Relaxed structures: Fd-3m Ge(100) on F-43m ErNiSb(100)

5 cells of Ge(100) on 4 of ErNiSb(100), with [031] along [01-1]; the film is strained by −1.2% and −1.2% in the plane and +1.2% along its normal. The learned potential PET-MAD placed the film on the substrate, for up to three pairs of terminations. DFT then relaxed up to 6 Å on each side of the interface, with the rest of the substrate held and the rest of the film rigid, and the same atoms of each slab alone.

The strained slab of Fd-3m Ge(100) alone (Ge80H10), relaxed in r2SCAN+rVV10:
90
Lattice="0 8.8411 0 -8.8411 0 0 0 0 35.84" pbc="T T F"
Ge -8.211 0.949 6.646
Ge -4.299 1.752 6.644
Ge -6.684 6.594 6.898
Ge -0.5 3.103 7.397
Ge -3.19 8.499 7.468
Ge -6.259 1.386 8.202
Ge -2.806 3.013 8.219
Ge -7.875 4.883 8.229
Ge -4.622 6.671 8.244
Ge -0.871 8.579 8.245
Ge -3.576 4.91 9.619
Ge -0.085 6.681 9.615
Ge -7 3.143 9.735
Ge -5.483 8.493 9.746
Ge -1.814 1.395 9.824
Ge -1.834 5.797 11.098
Ge -3.643 0.488 11.159
Ge -8.827 2.295 11.157
Ge -5.295 4.072 11.162
Ge -7.197 7.532 11.153
Ge -8.016 0.5 12.574
Ge -4.48 2.268 12.574
Ge -0.943 4.036 12.574
Ge -6.248 5.804 12.574
Ge -2.711 7.573 12.574
Ge -6.248 1.384 14.006
Ge -2.711 3.152 14.006
Ge -8.016 4.92 14.006
Ge -4.48 6.689 14.006
Ge -0.943 8.457 14.006
Ge -1.827 1.384 15.437
Ge -7.132 3.152 15.437
Ge -3.595 4.92 15.437
Ge -0.059 6.689 15.437
Ge -5.364 8.457 15.437
Ge -3.595 0.5 16.868
Ge -0.059 2.268 16.868
Ge -5.364 4.036 16.868
Ge -1.827 5.804 16.868
Ge -7.132 7.573 16.868
Ge -8.016 0.5 18.299
Ge -4.48 2.268 18.299
Ge -0.943 4.036 18.299
Ge -6.248 5.804 18.299
Ge -2.711 7.573 18.299
Ge -6.248 1.384 19.731
Ge -2.711 3.152 19.731
Ge -8.016 4.92 19.731
Ge -4.48 6.689 19.731
Ge -0.943 8.457 19.731
Ge -1.827 1.384 21.162
Ge -7.132 3.152 21.162
Ge -3.595 4.92 21.162
Ge -0.059 6.689 21.162
Ge -5.364 8.457 21.162
Ge -3.595 0.5 22.593
Ge -0.059 2.268 22.593
Ge -5.364 4.036 22.593
Ge -1.827 5.804 22.593
Ge -7.132 7.573 22.593
Ge -8.012 0.501 24.025
Ge -4.476 2.269 24.025
Ge -0.939 4.037 24.025
Ge -6.244 5.806 24.025
Ge -2.707 7.574 24.025
Ge -6.242 1.382 25.459
Ge -2.705 3.151 25.459
Ge -8.01 4.919 25.459
Ge -4.473 6.687 25.459
Ge -0.937 8.455 25.459
Ge -1.819 1.383 26.883
Ge -7.124 3.151 26.883
Ge -3.588 4.919 26.883
Ge -0.051 6.688 26.883
Ge -5.356 8.456 26.883
Ge -3.589 0.506 28.274
Ge -0.053 2.274 28.274
Ge -5.357 4.042 28.274
Ge -1.821 5.811 28.274
Ge -7.126 7.579 28.274
H -8.371 1.217 29.229
H -4.129 1.569 29.212
H -4.835 2.985 29.229
H -0.592 3.337 29.212
H -1.298 4.753 29.229
H -5.897 5.106 29.212
H -6.603 6.521 29.229
H -2.361 6.874 29.212
H -3.067 8.29 29.229
H -7.665 8.642 29.212
